Relaxed structures from a DFT study of interstitial H near the interface of amorphous Al2O3 on amorphous InGaZn4O7

They can include metastable forms and reference structures, such as a clean host or a free molecule. Learned potentials proposed many of the starting structures, and made any amorphous part.

A periodic cell (Al52Ga11HIn11O155Zn44, net moment 1 μB), relaxed in r2SCAN:
274
Lattice="11 0 0 0 11 0 0 0 25.5228" pbc="T T T"
Al 3.608 1.354 0.042
Zn 3.549 4.391 0.057
Zn 0.54 1.327 0.224
O 5.499 3.887 0.17
O 8.546 7.751 0.179
Al 10.664 4.572 0.357
Zn 2.219 6.975 0.403
Zn 5.071 8.631 0.402
Ga 6.626 0.494 0.521
Zn 10.496 7.893 0.452
O 6.989 9.724 0.599
In 7.541 5.806 0.683
O 3.189 8.846 0.796
Zn 8.604 2.293 1.433
O 2.978 5.595 1.445
O 5.994 7.196 1.439
O 3.939 1.869 1.698
O 10.405 1.535 1.838
O 6.861 1.358 2.125
O 7.733 3.967 2.061
O 10.836 4.457 2.145
O 0.866 7.587 2.08
In 7.735 8.441 2.147
In 5.678 3.18 2.289
Zn 4.454 6.497 2.396
Zn 1.346 5.671 2.596
O 8.67 6.574 2.555
Zn 2.349 8.886 2.646
Zn 10.699 10.884 2.825
Ga 3.044 0.943 3.05
O 9.532 9.334 3.002
O 1.663 10.673 3.033
Zn 0.327 2.759 3.176
O 4.859 4.857 3.342
Zn 10.493 7.656 3.521
In 8.935 4.79 3.63
O 3.789 7.896 3.62
O 6.959 9.567 3.697
Zn 6.341 0.594 3.843
O 2.154 2.418 3.809
O 4.416 10.956 3.78
O 5.457 2.469 4.417
Zn 5.224 8.985 4.428
O 1.935 5.449 4.46
O 10.185 3.341 4.715
In 3.416 3.832 4.703
Ga 8.663 9.99 4.664
O 10.296 0.142 4.823
Zn 5.746 5.749 4.835
O 0.955 8.381 4.817
O 9.94 6.327 5.032
Zn 2.616 7.266 5.076
Zn 1.072 10.336 5.192
O 7.564 4.983 5.27
O 7.681 0.44 5.369
Zn 4.344 0.625 5.634
O 6.384 7.382 5.561
In 0.358 4.811 5.768
Zn 9.45 1.593 5.907
Ga 8.156 6.828 5.905
O 8.921 8.658 5.938
O 2.497 0.29 6.131
O 4.676 4.654 6.113
In 6.47 3.241 6.193
O 4.999 9.774 6.211
In 10.823 7.976 6.579
O 1.873 3.592 6.663
O 3.299 7.693 6.823
Zn 6.62 10.803 6.89
Zn 1.545 1.668 6.969
O 5.429 1.47 7.051
O 8.23 2.474 7.177
Zn 5.363 8.115 7.195
Zn 2.966 9.631 7.312
O 0.593 6.18 7.439
O 0.891 9.51 7.433
O 10.746 1.494 7.589
O 8.702 6.753 7.735
Zn 4.699 5.121 7.984
Zn 2.374 6.798 8.223
O 6.261 4.024 8.258
O 6.724 9.629 8.407
Ga 2.008 3.831 8.523
O 5.604 6.762 8.537
Zn 4.271 1.193 8.566
Zn 9.743 2.866 8.552
Zn 0.113 10.838 8.575
Zn 7.041 2.334 8.796
O 2.601 2.117 8.903
Zn 7.321 5.582 8.851
Zn 10.267 5.706 8.917
O 3.868 10.314 8.933
In 8.296 8.45 8.979
O 3.144 5.111 9.157
O 0.438 3.992 9.445
O 8.831 4.443 9.416
O 9.517 10.057 9.566
O 5.732 1.391 9.937
O 2.428 7.68 9.881
O 8.633 2.001 10.133
Zn 5.672 10.2 10.056
O 10.497 7.104 10.256
O 1.145 10.955 10.256
O 7.537 7.076 10.377
Zn 5.524 7.272 10.39
Ga 8.533 0.258 10.681
In 2.843 9.597 10.663
In 2.176 1.684 10.949
Ga 8.494 3.662 11.149
Ga 1.141 7.195 11.061
Zn 3.501 5.098 11.2
Zn 10.75 9.758 11.194
O 4.755 8.824 11.254
O 7.161 10.309 11.322
Ga 5.443 2.454 11.39
Zn 0.422 4.381 11.383
O 6.686 3.834 11.455
O 3.745 3.179 11.574
Zn 8.987 6.948 11.631
O 3.491 0.302 11.803
O 9.641 4.942 11.918
O 4.959 6.124 11.957
O 1.196 8.771 12.016
O 9.723 0.148 12.101
O 1.724 5.73 12.098
O 0.707 2.604 12.171
O 9.39 8.553 12.669
Zn 6.482 5.295 12.794
Ga 10.239 1.647 12.89
O 8.633 2.61 13.033
Zn 4.747 7.846 12.978
Zn 7.753 9.565 13.005
O 5.66 1.595 13.13
Al 4.125 0.535 13.4
O 7.94 6.258 13.652
Zn 0.03 8.645 13.654
Zn 9.721 5.618 13.768
O 3.018 7.556 13.889
Zn 4.305 3.271 14.012
Al 2.044 6.084 14.043
Ga 7.126 2.373 14.116
O 6.329 8.366 14.106
Zn 1.562 2.668 14.155
O 2.69 4.41 14.248
O 3.179 1.665 14.262
H 9.658 3.378 14.281
O 6.197 4.033 14.343
O 0.269 6.736 14.284
O 4.229 10.013 14.337
O 0.076 1.367 14.456
O 10.372 3.976 14.583
O 7.225 10.67 14.596
O 1.243 9.715 14.768
Al 2.854 8.968 14.928
Al 7.533 7.353 14.998
Al 5.791 9.793 15.251
Al 0.344 0.045 15.537
O 7.802 1.909 15.799
O 9.022 7.843 15.863
Al 8.118 0.198 15.995
Al 5.907 4.79 16.047
O 4.337 5.682 16.004
O 1.842 6.012 16.018
O 9.708 10.444 15.952
O 4.565 3.239 16.139
Al 0.241 6.774 16.114
Al 2.994 4.405 16.155
O 6.767 6.409 16.243
O 1.483 3.263 16.259
Al 10.81 3.904 16.297
O 5.33 0.184 16.556
O 3.166 8.46 16.575
O 6.36 8.922 16.698
O 10.174 5.526 16.763
O 0.913 0.554 17.035
O 7.419 4.2 16.977
Al 9.719 8.993 16.975
Al 4.831 1.797 17.112
O 0.351 8.281 17.053
O 9.84 2.922 17.287
Al 3.478 6.479 17.404
Al 1.614 2.003 17.55
Al 7.95 2.572 17.541
Al 8.553 5.404 17.605
O 7.729 0.009 17.738
Al 6.386 7.471 17.798
Al 1.94 8.7 17.84
O 3.054 4.712 17.943
O 3.28 1.55 17.952
Al 6.067 10.261 17.988
O 6.156 2.374 18.199
O 4.989 6.561 18.434
O 7.744 6.624 18.599
O 2.392 7.212 18.614
O 9.473 9.436 18.679
O 1.067 2.951 18.929
O 2.22 10.071 18.859
O 8.762 1.905 19.102
O 9.127 4.579 19.149
O 5.937 8.831 19.074
Al 10.167 3.079 19.151
Al 8.924 0.143 19.255
O 5.093 0.165 19.339
Al 3.332 0.375 19.286
Al 2.5 4.194 19.516
Al 5.725 3.101 19.732
O 3.926 3.092 20.118
O 6.425 4.698 20.067
O 1.107 5.305 20.069
Al 5.165 5.938 20.079
O 0.718 8.426 20.149
Al 9.99 8.508 20.078
Al 8.14 5.641 20.194
O 10.664 0.268 20.269
Al 1.999 6.973 20.335
Al 1.17 10.16 20.441
O 9.325 6.997 20.484
O 3.542 5.574 20.631
Al 5.018 8.645 20.578
O 7.744 10.798 20.568
O 2.435 0.438 20.816
Al 6.101 0.348 20.897
O 10.513 3.035 20.967
O 3.288 8.335 20.98
O 5.905 2.078 21.16
O 5.84 7.159 21.187
Al 0.543 4.384 21.437
Al 10.731 1.432 21.692
O 9.513 9.194 21.657
O 5.275 9.983 21.669
Al 4.256 2.627 21.864
O 2.159 3.773 22.042
O 8.339 5.563 22.05
O 1.81 6.644 22.145
Al 9.015 7.307 22.21
Al 8.391 10.48 22.244
O 0.932 10.079 22.375
O 9.216 1.128 22.533
Al 3.263 5.335 22.517
Al 2.336 0.324 22.611
O 3.956 1.145 22.784
O 4.697 4.089 22.815
Al 2.954 8.068 22.761
O 1.054 1.623 22.947
O 6.818 0.323 22.988
O 10.757 4.827 22.973
O 7.611 7.957 23.008
Al 5.958 7.221 23.094
O 4.194 6.827 23.154
O 10.422 7.5 23.293
O 7.531 3.381 23.4
Al 8.93 4.587 23.358
Al 10.603 9.316 23.399
Al 5.051 10.554 23.403
O 3.241 9.84 23.494
Al 7.879 1.662 23.56
Al 0.804 6.358 23.677
Al 1.629 3.267 23.783
O 8.947 9.95 23.913
Al 6.019 4.222 24.009
O 2.258 5.09 24.092
O 5.734 8.865 24.11
O 6.519 5.884 24.213
O 1.927 7.859 24.242
Al 7.684 8.887 24.576
O 3.017 2.741 24.75
Al 2.107 9.566 25.028
O 5.034 0.408 25.09
O 0.382 3.157 25.114
O 9.054 4.728 25.137
O 0.284 9.535 25.106
O 7.995 1.471 25.282
O 0.323 6.139 25.437
O 2.163 0.327 25.485

A periodic cell (Al52Ga11HIn11O155Zn44, charge -1), relaxed in r2SCAN:
274
Lattice="11 0 0 0 11 0 0 0 25.5228" pbc="T T T"
O 2.158 0.325 0.002
Al 3.6 1.359 0.059
Zn 3.55 4.388 0.058
Zn 0.534 1.33 0.215
O 5.493 3.862 0.189
O 8.559 7.775 0.191
Al 10.664 4.587 0.356
Zn 2.248 6.953 0.361
Zn 5.076 8.646 0.389
Ga 6.636 0.514 0.515
Zn 10.513 7.912 0.467
O 6.998 9.745 0.59
In 7.561 5.831 0.673
O 3.194 8.84 0.798
O 5.999 7.208 1.442
Zn 8.614 2.306 1.459
O 2.984 5.603 1.452
O 3.934 1.873 1.719
O 10.418 1.552 1.857
O 6.863 1.366 2.134
O 7.747 3.985 2.077
O 10.84 4.475 2.146
O 0.856 7.599 2.099
In 7.739 8.46 2.129
In 5.683 3.19 2.293
Zn 4.457 6.513 2.396
Zn 1.344 5.703 2.589
O 8.68 6.598 2.57
Zn 2.35 8.888 2.637
Zn 10.727 10.888 2.823
O 9.533 9.36 2.966
O 1.671 10.669 3.039
Ga 3.041 0.942 3.068
Zn 0.336 2.779 3.172
O 4.856 4.872 3.346
Zn 10.471 7.675 3.545
In 8.937 4.817 3.648
O 3.783 7.9 3.629
O 6.943 9.573 3.671
O 2.156 2.428 3.818
O 4.409 10.97 3.811
Zn 6.317 0.606 3.854
O 5.478 2.496 4.401
O 1.941 5.453 4.451
Zn 5.245 8.951 4.452
Ga 8.647 10.002 4.62
O 10.197 3.357 4.707
In 3.414 3.839 4.704
O 10.281 0.149 4.806
Zn 5.725 5.75 4.856
O 0.911 8.347 4.85
O 9.946 6.284 5.045
Zn 2.595 7.287 5.084
O 7.555 5.008 5.279
Zn 1.005 10.292 5.274
O 7.667 0.425 5.367
O 6.354 7.381 5.581
Zn 4.329 0.557 5.683
In 0.372 4.814 5.762
O 8.921 8.62 5.806
Zn 9.448 1.579 5.905
Ga 8.124 6.843 5.938
O 2.475 0.254 6.14
O 4.661 4.644 6.121
In 6.468 3.236 6.185
O 5.032 9.756 6.213
O 1.855 3.591 6.649
In 10.746 7.929 6.626
O 3.287 7.701 6.827
Zn 6.645 10.77 6.915
O 5.436 1.451 7.043
Zn 1.567 1.655 6.997
O 8.235 2.486 7.13
Zn 5.388 8.145 7.265
O 0.586 6.152 7.435
O 0.814 9.519 7.37
Zn 2.902 9.599 7.354
O 10.743 1.495 7.553
O 8.761 6.857 7.746
Zn 4.714 5.1 8.014
O 6.287 4.023 8.224
Zn 2.382 6.763 8.217
O 6.741 9.548 8.399
Zn 9.752 2.859 8.535
Ga 2.007 3.822 8.528
Zn 4.279 1.172 8.582
O 5.633 6.741 8.55
Zn 0.095 10.845 8.57
O 2.587 2.088 8.823
Zn 7.02 2.319 8.774
Zn 7.328 5.578 8.916
O 3.87 10.283 8.91
Zn 10.286 5.71 8.973
O 3.138 5.113 9.123
In 8.302 8.438 9.203
O 0.429 3.993 9.426
O 8.848 4.436 9.385
O 9.53 10.081 9.548
O 2.329 7.704 9.828
O 5.74 1.348 9.921
O 8.595 1.976 10.027
Zn 5.664 10.183 10.068
O 1.164 10.939 10.195
O 10.436 7.111 10.297
Zn 5.538 7.245 10.417
O 7.553 6.985 10.469
Ga 8.548 0.276 10.687
In 2.845 9.565 10.665
In 2.2 1.648 10.921
Ga 8.477 3.61 11.1
Ga 1.097 7.216 11.079
Zn 10.755 9.816 11.23
O 7.227 10.196 11.238
Zn 3.466 5.054 11.302
O 4.756 8.795 11.258
Ga 5.45 2.428 11.397
O 3.733 3.141 11.377
O 6.664 3.849 11.357
Zn 0.414 4.359 11.431
O 3.498 0.255 11.767
Zn 9.024 6.892 11.85
O 4.939 6.116 11.925
O 9.618 4.894 11.951
O 1.696 5.722 12.04
O 1.225 8.811 11.99
O 9.747 0.245 12.072
O 0.743 2.571 12.065
O 9.406 8.668 12.596
Zn 6.46 5.291 12.76
Ga 10.287 1.726 12.918
O 8.714 2.701 12.86
Zn 4.691 7.78 13.019
Zn 7.752 9.585 13.017
O 5.64 1.564 13.062
Al 4.143 0.516 13.367
O 8.076 6.191 13.561
Zn 0.035 8.745 13.638
Ga 9.314 4.569 13.836
O 2.968 7.479 13.913
Zn 4.366 3.229 14.041
Al 1.865 6.015 14.041
O 6.368 8.271 14.104
O 3.188 1.679 14.173
Zn 7.185 2.459 14.162
Zn 1.588 2.764 14.161
O 2.886 4.526 14.21
O 0.269 6.929 14.178
O 0.059 4.2 14.349
O 6.094 4.17 14.307
O 4.23 9.956 14.305
O 0.127 1.369 14.439
O 7.223 10.595 14.634
O 1.271 9.764 14.788
Al 7.647 7.271 14.924
Al 2.825 8.913 14.916
H 8.47 4.081 15.022
Al 5.78 9.726 15.234
Al 0.375 0.096 15.562
O 9.099 7.904 15.79
O 7.86 1.889 15.906
Al 10.94 6.877 15.917
Al 8.116 0.198 16.003
Al 5.908 4.79 16.029
O 1.488 5.778 15.994
O 9.719 10.487 15.962
Al 0.266 4.266 16.149
Al 3.116 4.433 16.142
O 4.376 5.78 16.088
O 1.815 3.213 16.174
O 4.655 3.276 16.183
O 6.959 6.345 16.255
O 5.28 0.167 16.543
O 9.976 5.554 16.567
O 3.128 8.377 16.569
O 6.236 8.862 16.718
O 0.319 8.253 17.04
Al 9.745 9.047 16.968
O 0.899 0.545 17.094
Al 4.725 1.772 17.101
O 7.282 4.131 17.108
O 10.646 3.083 17.283
Al 1.404 2.13 17.524
Al 8.458 5.401 17.483
Al 3.562 6.52 17.515
Al 7.702 2.476 17.567
O 7.671 10.947 17.745
Al 6.437 7.486 17.85
Al 1.891 8.665 17.809
O 3.191 1.571 17.925
O 3.091 4.785 17.96
Al 6.001 10.234 17.963
O 6.054 2.257 18.29
O 5.047 6.606 18.523
O 7.772 6.617 18.614
O 2.414 7.24 18.658
O 9.478 9.448 18.675
O 8.919 1.922 18.793
O 2.152 10.031 18.853
Al 10.296 3.17 19.031
O 9.148 4.569 19.038
O 1.25 2.91 19.142
O 6.031 8.852 19.133
Al 8.939 0.169 19.19
Al 3.215 0.39 19.214
O 4.977 0.089 19.313
Al 2.528 4.187 19.507
Al 5.69 3.116 19.767
O 6.449 4.686 20.093
O 1.135 5.324 20.088
Al 8.211 5.604 20.137
Al 5.206 5.943 20.15
Al 9.973 8.496 20.063
O 3.935 3.131 20.152
O 0.697 8.415 20.203
O 10.634 0.276 20.274
Al 1.996 6.986 20.358
Al 1.139 10.155 20.431
O 9.369 6.962 20.483
O 7.75 10.946 20.541
Al 5.035 8.663 20.591
O 3.576 5.594 20.68
Al 6.047 0.35 20.772
O 2.41 0.418 20.808
O 10.456 3.067 20.926
O 3.309 8.352 21.01
O 5.871 2.051 21.172
O 5.848 7.183 21.245
Al 0.561 4.352 21.412
O 9.43 9.188 21.621
Al 10.715 1.47 21.655
O 5.324 10.012 21.675
Al 4.224 2.633 21.881
O 8.353 5.543 22.031
O 2.175 3.774 22.076
O 1.827 6.655 22.168
Al 9.005 7.302 22.193
Al 8.382 10.534 22.217
O 0.908 10.081 22.386
O 9.223 1.162 22.543
Al 3.268 5.345 22.535
Al 2.316 0.324 22.592
O 3.928 1.151 22.804
O 4.697 4.082 22.849
Al 2.966 8.079 22.774
O 1.035 1.638 22.935
O 10.784 4.808 22.971
O 6.844 0.32 23.079
Al 5.958 7.224 23.125
O 7.627 7.906 23.065
O 4.194 6.833 23.208
Al 8.947 4.579 23.341
O 10.42 7.509 23.276
O 7.537 3.382 23.423
Al 10.597 9.32 23.402
Al 5.069 10.592 23.396
O 3.24 9.853 23.504
Al 7.896 1.668 23.589
Al 0.796 6.366 23.666
Al 1.611 3.276 23.787
O 8.959 9.961 23.89
Al 6.024 4.211 24.029
O 2.259 5.104 24.121
O 5.74 8.88 24.109
O 1.915 7.878 24.248
O 6.504 5.875 24.253
Al 7.696 8.909 24.564
O 2.984 2.742 24.779
Al 2.107 9.575 25.03
O 5.031 0.425 25.108
O 0.365 3.159 25.125
O 9.06 4.746 25.128
O 0.28 9.55 25.117
O 8.029 1.49 25.315
O 0.321 6.154 25.438

A periodic cell (Al52Ga11HIn11O155Zn44, net moment 1 μB), relaxed in r2SCAN:
274
Lattice="11 0 0 0 11 0 0 0 25.5228" pbc="T T T"
O 2.169 0.324 0.01
Al 3.611 1.357 0.06
Zn 3.559 4.386 0.059
Zn 0.544 1.329 0.217
O 5.504 3.869 0.186
O 8.565 7.772 0.189
Al 10.674 4.584 0.358
Zn 2.257 6.953 0.362
Zn 5.085 8.648 0.39
Ga 6.642 0.512 0.516
Zn 10.52 7.91 0.458
O 7.002 9.742 0.59
In 7.567 5.83 0.672
O 3.203 8.839 0.797
Zn 8.619 2.311 1.445
O 6.01 7.207 1.442
O 2.991 5.601 1.451
O 3.944 1.877 1.718
O 10.421 1.555 1.853
O 6.871 1.37 2.131
O 7.753 3.989 2.075
O 10.846 4.475 2.149
O 0.864 7.602 2.094
In 7.744 8.461 2.131
In 5.692 3.193 2.288
Zn 4.465 6.515 2.391
Zn 1.35 5.704 2.584
O 8.696 6.605 2.576
Zn 2.355 8.89 2.633
Zn 10.722 10.893 2.817
O 9.537 9.363 2.974
Ga 3.046 0.947 3.062
O 1.673 10.673 3.05
Zn 0.337 2.78 3.173
O 4.868 4.875 3.343
Zn 10.477 7.673 3.529
In 8.941 4.819 3.646
O 3.792 7.902 3.626
O 6.951 9.575 3.678
Zn 6.327 0.605 3.847
O 2.16 2.43 3.818
O 4.415 10.971 3.807
O 5.474 2.495 4.404
O 1.945 5.457 4.449
Zn 5.243 8.966 4.446
Ga 8.655 10.005 4.626
O 10.198 3.364 4.713
In 3.423 3.844 4.687
O 10.289 0.155 4.808
Zn 5.734 5.759 4.849
O 0.928 8.363 4.837
O 9.947 6.302 5.053
Zn 2.607 7.288 5.077
Zn 1.036 10.314 5.23
O 7.56 5.01 5.281
O 7.672 0.431 5.369
O 6.363 7.387 5.582
Zn 4.336 0.577 5.671
In 0.375 4.824 5.755
O 8.925 8.636 5.835
Zn 9.445 1.58 5.906
Ga 8.134 6.852 5.935
O 2.482 0.27 6.142
O 4.658 4.654 6.114
In 6.466 3.246 6.18
O 5.021 9.764 6.216
In 10.771 7.955 6.6
O 1.846 3.594 6.654
O 3.29 7.7 6.826
Zn 6.642 10.771 6.907
O 5.437 1.458 7.048
Zn 1.55 1.659 6.99
O 8.228 2.484 7.142
Zn 5.388 8.14 7.25
Zn 2.915 9.608 7.334
O 0.584 6.17 7.43
O 0.831 9.523 7.395
O 10.735 1.496 7.567
O 8.73 6.849 7.758
Zn 4.702 5.11 8
O 6.274 4.029 8.224
Zn 2.373 6.783 8.218
O 6.743 9.556 8.401
Zn 9.739 2.867 8.528
Ga 1.998 3.828 8.521
Zn 4.259 1.179 8.566
O 5.621 6.749 8.555
Zn 0.084 10.842 8.578
O 2.577 2.099 8.849
Zn 7.004 2.317 8.758
Zn 7.319 5.602 8.87
Zn 10.271 5.73 8.937
O 3.856 10.293 8.915
O 3.13 5.117 9.127
In 8.308 8.448 9.196
O 0.416 4.004 9.417
O 8.833 4.457 9.363
O 9.519 10.102 9.59
O 2.335 7.706 9.842
O 5.729 1.352 9.909
Zn 5.651 10.181 10.045
O 8.585 2.008 10.069
O 1.129 10.969 10.227
O 10.425 7.12 10.277
Zn 5.533 7.263 10.413
O 7.545 7.003 10.483
Ga 8.513 0.294 10.696
In 2.822 9.584 10.658
In 2.17 1.674 10.938
Ga 8.454 3.66 11.062
Ga 1.077 7.237 11.069
Zn 3.454 5.078 11.245
O 7.196 10.21 11.243
O 4.738 8.809 11.258
Zn 10.738 9.896 11.287
Ga 5.427 2.423 11.376
O 3.721 3.157 11.425
O 6.65 3.839 11.366
Zn 0.418 4.376 11.389
O 3.455 0.265 11.78
Zn 9.03 6.907 11.814
O 9.614 4.919 11.917
O 4.925 6.125 11.925
O 1.687 5.738 12.033
O 1.192 8.826 11.991
O 9.659 0.297 12.136
O 0.711 2.605 12.101
O 9.386 8.643 12.629
Zn 6.402 5.258 12.756
O 5.625 1.528 13.031
Ga 10.247 1.778 12.972
O 8.686 2.826 13
Zn 4.697 7.808 13.002
Zn 7.736 9.584 13.004
Al 4.127 0.497 13.367
Zn 0.036 8.715 13.646
O 8.073 6.076 13.651
Ga 9.271 4.584 13.779
O 2.98 7.48 13.908
Zn 4.342 3.238 14.016
Al 1.893 6.035 14.014
Zn 7.091 2.3 14.148
O 6.398 8.258 14.094
O 3.21 1.665 14.21
Zn 1.587 2.718 14.179
O 2.826 4.491 14.193
O 0.263 6.883 14.162
O 6.119 4.125 14.305
O 4.242 9.938 14.306
O 0.16 1.316 14.422
O 10.877 4.082 14.436
O 7.213 10.622 14.613
O 1.278 9.728 14.8
Al 2.838 8.901 14.929
Al 7.637 7.257 14.96
Al 5.792 9.733 15.237
H 8.395 4.154 15.329
Al 0.381 0.061 15.569
O 9.104 7.866 15.8
O 7.934 1.877 15.86
Al 10.946 6.856 15.91
O 9.723 10.441 15.942
Al 8.137 0.175 15.987
Al 5.88 4.788 16.006
O 1.468 5.739 15.971
Al 3.08 4.421 16.142
O 4.337 5.765 16.055
O 1.786 3.189 16.175
O 4.648 3.283 16.171
Al 0.243 4.242 16.187
O 6.89 6.347 16.263
O 5.294 0.174 16.538
O 9.976 5.547 16.588
O 3.141 8.356 16.575
O 6.306 8.883 16.709
O 7.408 4.102 16.96
O 0.331 8.231 17.035
Al 9.753 9.018 16.973
O 0.877 0.526 17.105
Al 4.726 1.779 17.095
O 10.624 3.068 17.316
Al 1.401 2.104 17.541
Al 7.75 2.428 17.542
Al 8.498 5.389 17.541
Al 3.562 6.505 17.51
O 7.683 10.999 17.736
Al 6.43 7.484 17.841
Al 1.9 8.653 17.821
O 3.194 1.561 17.914
O 3.077 4.771 17.95
Al 6.021 10.253 17.968
O 6.08 2.326 18.24
O 5.052 6.577 18.502
O 7.766 6.609 18.611
O 2.419 7.221 18.656
O 9.467 9.441 18.668
O 8.925 1.922 18.819
O 2.188 10.026 18.848
O 1.259 2.897 19.148
Al 10.302 3.16 19.067
O 9.139 4.561 19.068
O 5.991 8.849 19.107
Al 8.962 0.169 19.205
Al 3.245 0.392 19.218
O 5.02 0.137 19.308
Al 2.533 4.179 19.513
Al 5.708 3.112 19.76
O 3.951 3.122 20.141
O 6.456 4.688 20.078
O 1.131 5.314 20.084
Al 5.204 5.937 20.141
Al 9.978 8.498 20.064
Al 8.2 5.608 20.165
O 0.703 8.415 20.174
O 10.647 0.272 20.265
Al 1.997 6.975 20.357
Al 1.159 10.149 20.426
O 9.358 6.97 20.481
O 7.762 10.924 20.536
Al 5.028 8.657 20.59
O 3.575 5.585 20.669
O 2.425 0.417 20.801
Al 6.069 0.353 20.803
O 10.47 3.06 20.941
O 3.304 8.346 21.003
O 5.898 2.062 21.167
O 5.853 7.179 21.228
Al 0.57 4.353 21.423
O 9.453 9.189 21.624
Al 10.731 1.458 21.662
O 5.317 10.006 21.666
Al 4.243 2.634 21.876
O 8.359 5.546 22.039
O 2.185 3.771 22.072
O 1.828 6.649 22.164
Al 9.015 7.304 22.198
Al 8.393 10.524 22.218
O 0.92 10.078 22.373
O 9.232 1.154 22.538
Al 3.275 5.342 22.535
Al 2.331 0.322 22.587
O 3.947 1.148 22.789
O 4.71 4.086 22.84
Al 2.967 8.077 22.772
O 1.051 1.631 22.936
O 6.845 0.322 23.047
O 10.788 4.81 22.974
Al 5.965 7.225 23.12
O 7.63 7.916 23.051
O 4.201 6.833 23.194
Al 8.954 4.578 23.348
O 10.428 7.508 23.278
O 7.545 3.382 23.418
Al 10.607 9.322 23.398
Al 5.072 10.585 23.394
O 3.245 9.854 23.501
Al 7.901 1.666 23.579
Al 0.803 6.363 23.669
Al 1.627 3.271 23.789
O 8.963 9.96 23.891
Al 6.033 4.214 24.026
O 2.27 5.1 24.118
O 5.745 8.88 24.106
O 6.514 5.879 24.245
O 1.923 7.876 24.246
Al 7.702 8.906 24.565
O 3.006 2.739 24.77
Al 2.115 9.576 25.031
O 5.041 0.424 25.102
O 0.381 3.158 25.125
O 9.068 4.74 25.134
O 0.289 9.552 25.111
O 8.03 1.484 25.304
O 0.331 6.152 25.439
